Relaxed surfaces of NaFO6Sr6 (P1)

Miller indices refer to the conventional cell with roughly a = 6.2 Å, b = 6.2 Å, c = 6.2 Å, alpha = 99.5°, beta = 99.5°, gamma = 99.5°. A slab's termination, or an adsorbate's site, needn't be the most stable one. Unless it was free, the lattice is the bulk crystal's, which may come from another functional.

A (12-1) slab (5 F, 5 Na, 30 O and 30 Sr atoms), relaxed in PBEsol with the first 14 atoms held:
70
Lattice="8.0724 0 0 1.5908 11.2999 0 0 0 25.7613" pbc="T T F"
Sr 4.732 1.595 12.818
Sr 3.249 6.485 12.813
O 2.416 8.878 12.79
O 2.397 0.815 12.927
F 7.271 2.364 12.871
Sr 1.64 3.251 12.87
O 3.954 4.021 12.898
Na 6.349 4.975 12.904
O 0.872 5.671 12.88
O 5.592 7.354 12.877
Sr 8.058 8.054 12.914
O 7.232 10.518 12.871
Sr 1.661 11.203 12.872
Sr 4.778 9.689 12.971
Sr 4.87 9.705 7.686
O 2.431 0.772 7.831
Sr 6.355 4.841 7.758
F 0.824 5.537 7.825
Sr 3.242 6.535 7.827
Sr 1.605 11.228 7.821
Sr 4.832 1.584 7.858
O 7.293 2.458 7.854
Sr 1.667 3.071 7.862
O 4.011 4.064 7.857
O 5.549 7.244 7.885
O 2.539 8.911 7.878
O 7.199 10.567 7.912
Na 7.911 8.263 7.955
O 6.462 4.847 10.171
Na 2.346 0.895 10.307
O 4.923 1.645 10.323
Sr 7.294 2.43 10.264
O 1.579 3.31 10.304
Sr 4.038 4.006 10.35
O 3.201 6.478 10.299
Sr 5.704 7.177 10.33
Sr 2.304 8.874 10.287
F 4.839 9.627 10.302
Sr 7.264 10.523 10.338
O 9.595 11.279 10.32
Sr 8.828 5.654 10.406
O 8.036 8.067 10.408
O 4.855 1.617 15.323
Sr 2.418 0.803 15.446
O 1.604 3.261 15.426
Sr 4.088 3.949 15.404
Sr 8.77 5.619 15.384
F 3.218 6.421 15.45
Sr 5.662 7.284 15.424
Sr 7.27 10.529 15.367
O 8.021 0.084 15.454
Sr 7.228 2.44 15.498
O 6.431 4.857 15.531
O 7.986 8.052 15.474
Na 2.313 9.015 15.476
O 4.889 9.706 15.461
Na 4.744 1.787 17.817
O 3.992 4.182 17.846
Sr 0.029 0.07 17.927
O 2.33 0.778 17.88
O 7.335 2.456 17.879
O 0.828 5.683 17.867
O 5.601 7.307 17.892
Sr 8.108 7.982 17.89
O 2.373 8.888 17.941
Sr 4.685 9.69 17.891
F 7.261 10.401 17.915
Sr 1.663 3.238 17.95
Sr 6.406 4.784 17.995
Sr 3.213 6.489 18.036

A (1-11) slab (3 F, 3 Na, 18 O and 18 Sr atoms), relaxed in PBEsol with the first 16 atoms held:
42
Lattice="8.0486 0 0 2.409 7.7028 0 0 0 26.2935" pbc="T T F"
Na 2.43 1.657 11.104
F 2.411 4.405 11.445
Sr 2.425 6.996 11.759
O 7.977 1.724 12.019
Sr 8.006 4.242 12.303
O 8.049 6.802 12.436
Sr 5.552 1.633 12.696
O 5.634 4.154 13.046
Sr 5.672 6.74 13.305
O 3.255 1.554 13.659
Sr 3.232 4.083 13.888
O 3.265 6.627 14.083
Sr 0.889 1.465 14.316
O 8.856 3.918 14.632
Na 8.868 6.406 14.849
F 6.44 1.451 15.19
F 6.251 7.629 7.848
Sr 3.805 2.311 8.129
O 3.773 4.673 8.46
Sr 3.98 7.115 8.569
O 1.614 2.104 8.825
Sr 1.482 4.651 8.981
O 9.725 7.124 9.42
Sr 7.394 1.956 9.651
O 7.335 4.463 9.99
Sr 7.287 7.052 10.03
O 4.919 1.908 10.245
Sr 4.958 4.434 10.549
O 4.838 6.895 10.855
Sr 6.421 4.029 15.482
O 6.33 6.44 15.846
Sr 3.921 1.248 16.117
O 3.988 3.857 16.279
Sr 3.874 6.411 16.409
O 1.526 1.226 16.657
Sr 1.561 3.766 16.964
O 9.663 6.291 17.268
Sr 7.355 1.127 17.659
O 7.285 3.688 17.746
Sr 7.458 6.255 18.001
O 5.089 0.913 18.171
Na 5.109 3.167 18.328
